Relaxed structures from a DFT study of the aqueous cleavage of the Si-N bond of Si(SiH3)(NH2)2-NHSiH3 (a cluster model of silicon-rich nitride) by OH⁻; 3 further explicit waters

They can include metastable forms and fragments. Learned potentials proposed many of the starting structures.

The reactants' complex (18 H, 3 N, 4 O and 3 Si atoms, charge -1, singlet), relaxed in B3LYP-D4 in a continuum of water:
28
pbc="F F F"
N -0.665 2.292 0.946
Si -0.809 1.138 -0.343
N -1.221 1.922 -1.825
Si -2.383 -0.432 0.433
N 0.699 0.36 -0.661
Si 1.938 0.947 -1.718
O 0.007 -2.296 -1.797
O 0.531 -3.418 0.672
O 1.583 -1.253 1.518
O 0.6 0.67 3.043
H -1.527 2.635 1.373
H -0.032 3.08 0.8
H -1.297 1.368 -2.678
H -1.949 2.634 -1.811
H -2.962 -1.218 -0.691
H -1.811 -1.401 1.408
H -3.517 0.26 1.112
H 0.176 1.263 2.383
H 1.545 0.82 -3.144
H 3.151 0.12 -1.488
H 2.301 2.372 -1.488
H 1.064 -0.225 0.129
H 0.153 -2.777 -0.945
H 0.199 -1.367 -1.553
H -0.284 -3.532 1.183
H 2.543 -1.342 1.605
H 0.969 -2.553 1.049
H 0.999 -0.071 2.486

The products' complex (18 H, 3 N, 4 O and 3 Si atoms, charge -1, singlet), relaxed in B3LYP-D4 in a continuum of water:
28
pbc="F F F"
N 2.749 -1.025 -1.506
Si 1.166 -0.438 -1.079
N 0.662 0.744 -2.274
Si -0.436 -2.17 -1.272
N -1.385 1.138 1.419
Si -2.434 0.052 2.262
O 1.195 0.184 0.397
O 1.039 -1.373 2.51
O -1.826 1.796 -1.337
O 1.553 2.802 0.546
H 2.891 -1.375 -2.454
H 3.211 -1.651 -0.846
H 1.28 1.553 -2.377
H 0.47 0.379 -3.209
H -0.185 -3.254 -0.276
H -0.388 -2.828 -2.614
H -1.85 -1.738 -1.076
H -0.467 0.765 1.122
H -3.784 0.665 2.356
H -2.512 -1.208 1.487
H -2.013 -0.292 3.651
H -1.249 2.059 1.839
H 1.122 -0.796 1.689
H 1.782 -1.991 2.455
H -0.968 1.445 -1.692
H -1.785 1.576 -0.375
H 0.743 3.175 0.168
H 1.42 1.807 0.487

An intermediate (18 H, 3 N, 4 O and 3 Si atoms, charge -1, singlet), relaxed in B3LYP-D4 in a continuum of water:
28
pbc="F F F"
N 1.978 -0.649 0.534
Si 0.879 -0.194 -0.753
N 0.545 1.548 0.345
Si 1.643 1.122 -2.563
N -0.838 -0.486 -0.623
Si -1.647 -1.96 -0.982
O -0.936 0.922 2.704
O 0.244 -1.437 2.724
O 1.209 -1.716 -1.596
O -2.798 1.416 0.998
H 2.654 -1.376 0.308
H 2.429 0.071 1.094
H -0.077 2.189 -0.155
H 1.407 2.071 0.521
H 1.317 2.58 -2.498
H 1.088 0.634 -3.862
H 3.129 1.046 -2.709
H -1.431 0.203 -0.156
H -1.56 -2.352 -2.416
H -1.183 -3.132 -0.19
H -3.088 -1.759 -0.663
H 0.093 1.361 1.271
H -2.101 1.232 1.729
H 0.855 -1.295 1.963
H 0.854 -1.773 -2.493
H -0.91 1.478 3.495
H -3.526 0.805 1.181
H -0.228 -0.548 2.79

An intermediate (18 H, 3 N, 4 O and 3 Si atoms, charge -1, singlet), relaxed in B3LYP-D4 in a continuum of water:
28
pbc="F F F"
N 1.277 -1.115 0.537
Si -0.144 -0.196 -0.005
N -0.1 0.751 -1.509
Si -0.973 -2.191 -1.292
N -1.633 -0.162 0.96
Si -1.794 0.585 2.506
O 0.492 1.222 0.927
O 3.298 -0.588 -1.274
O -2.686 1.826 -1.269
O 3.049 1.878 0.163
H 1.165 -2.124 0.615
H 1.728 -0.773 1.388
H 0.545 1.542 -1.541
H -0.044 0.247 -2.392
H -0.251 -2.525 -2.573
H -2.412 -2.131 -1.74
H -0.927 -3.499 -0.544
H -2.347 -0.857 0.75
H -1.827 2.072 2.455
H -3.101 0.144 3.072
H -0.746 0.204 3.492
H 0.018 2.044 0.739
H 2.563 -0.856 -0.639
H 4.061 -1.127 -1.017
H -1.763 1.505 -1.469
H -2.864 1.363 -0.433
H 3.286 1.097 -0.379
H 2.131 1.665 0.471
